Relaxed structures from a DFT study of Al(N(CH3)2)Cl adsorbed on Al/Ni-terminated NiAl(110)

They can include metastable forms and reference structures, such as a clean host or a free molecule. Learned potentials proposed many of the starting structures, and made any amorphous part.

A slab (Al33C2ClH6NNi32), relaxed in rev-vdW-DF2 with the first 32 atoms held:
75
Lattice="9.9787 0 0 -3.3262 9.408 0 0 0 25" pbc="T T F"
Ni 0 0 6
Al 2.495 0 6
Ni 4.989 0 6
Al 7.484 0 6
Al -0.832 2.352 6
Ni 1.663 2.352 6
Al 4.158 2.352 6
Ni 6.652 2.352 6
Ni -1.663 4.704 6
Al 0.832 4.704 6
Ni 3.326 4.704 6
Al 5.821 4.704 6
Al -2.495 7.056 6
Ni 0 7.056 6
Al 2.495 7.056 6
Ni 4.989 7.056 6
Al 0.832 1.176 8.037
Ni 3.326 1.176 8.037
Al 5.821 1.176 8.037
Ni 8.316 1.176 8.037
Ni 0 3.528 8.037
Al 2.495 3.528 8.037
Ni 4.989 3.528 8.037
Al 7.484 3.528 8.037
Al -0.832 5.88 8.037
Ni 1.663 5.88 8.037
Al 4.158 5.88 8.037
Ni 6.653 5.88 8.037
Ni -1.663 8.232 8.037
Al 0.832 8.232 8.037
Ni 3.326 8.232 8.037
Al 5.821 8.232 8.037
Ni 4.999 0.003 10.031
Ni 6.657 2.349 10.035
Al 4.152 2.355 10.034
Al 9.141 2.356 10.039
Ni -1.659 4.701 10.035
Ni 3.316 4.703 10.03
Al 5.806 4.714 10.05
Ni 0.001 7.046 10.031
Ni 4.986 7.065 10.03
Al 7.479 7.06 10.034
Ni 0.015 0.042 10.084
Al 7.487 0.003 10.065
Ni 1.628 2.324 10.084
Al 0.83 4.7 10.065
Al 2.492 7.058 10.064
Al -0.822 9.401 10.06
Ni 3.373 1.183 11.951
Ni 8.326 1.244 12.01
Ni -0.06 3.495 12.01
Ni 4.951 3.526 11.963
Ni 1.659 5.886 11.989
Ni 6.641 5.916 11.963
Ni -1.655 8.184 11.951
Ni 3.319 8.234 11.989
Al 2.466 3.533 12.123
Al 7.411 3.579 12.107
Al 5.806 8.257 12.121
Al 5.838 1.183 12.172
Al -0.832 5.861 12.172
Al 4.149 5.886 12.163
Al 0.829 8.233 12.166
Al 0.949 1.091 12.427
Al 9.131 2.364 14.017
N 0.683 1.275 14.461
H 1.963 2.959 14.746
H 6.158 8.924 14.741
H 2.704 1.384 15.141
H -2.089 8.734 15.137
C 0.379 0.019 15.184
C 1.77 1.969 15.188
Cl 8.162 3.048 15.794
H 0.147 0.236 16.24
H 1.487 2.116 16.243

A slab (Al33C2ClH6NNi32), relaxed in rev-vdW-DF2 with the first 32 atoms held:
75
Lattice="9.9787 0 0 -3.3262 9.408 0 0 0 25" pbc="T T F"
Ni 0 0 6
Al 2.495 0 6
Ni 4.989 0 6
Al 7.484 0 6
Al -0.832 2.352 6
Ni 1.663 2.352 6
Al 4.158 2.352 6
Ni 6.652 2.352 6
Ni -1.663 4.704 6
Al 0.832 4.704 6
Ni 3.326 4.704 6
Al 5.821 4.704 6
Al -2.495 7.056 6
Ni 0 7.056 6
Al 2.495 7.056 6
Ni 4.989 7.056 6
Al 0.832 1.176 8.037
Ni 3.326 1.176 8.037
Al 5.821 1.176 8.037
Ni 8.316 1.176 8.037
Ni 0 3.528 8.037
Al 2.495 3.528 8.037
Ni 4.989 3.528 8.037
Al 7.484 3.528 8.037
Al -0.832 5.88 8.037
Ni 1.663 5.88 8.037
Al 4.158 5.88 8.037
Ni 6.653 5.88 8.037
Ni -1.663 8.232 8.037
Al 0.832 8.232 8.037
Ni 3.326 8.232 8.037
Al 5.821 8.232 8.037
Ni 4.987 0.005 10.032
Ni 6.644 2.346 10.029
Ni -1.663 4.713 10.029
Al 0.838 4.702 10.034
Ni 3.331 4.69 10.029
Ni -0.005 7.059 10.034
Ni 5.004 7.056 10.032
Al -0.826 9.405 10.039
Al 4.164 9.402 10.035
Ni 0.027 0.007 10.073
Ni 1.662 2.328 10.069
Al 4.155 2.345 10.079
Al 9.137 2.358 10.061
Al 5.825 4.7 10.066
Al 2.513 7.043 10.05
Al -2.489 7.06 10.078
Ni 3.304 1.097 12.033
Ni 8.275 1.15 11.954
Ni 5 3.523 11.994
Ni 0.011 3.577 11.952
Ni 1.673 5.843 11.963
Ni 6.658 5.87 11.994
Ni 3.367 8.234 11.965
Ni -1.597 8.276 12.038
Al 0.905 8.185 12.077
Al 0.754 1.233 12.232
Al 5.808 1.169 12.174
Al 2.518 3.509 12.159
Al 7.492 3.521 12.157
Al -0.832 5.894 12.167
Al 4.168 5.872 12.16
Al 5.848 8.218 12.162
Al -0.836 9.344 14.088
H 1.139 7.292 14.633
Cl 0.784 1.26 14.77
C 1.017 7.772 15.618
N 0 8.808 15.588
H 2.006 8.174 15.914
H 0.75 6.974 16.338
H 2.371 0.77 16.889
C -0.196 9.387 16.908
H 4.073 0.417 17.291
H -0.519 8.617 17.634
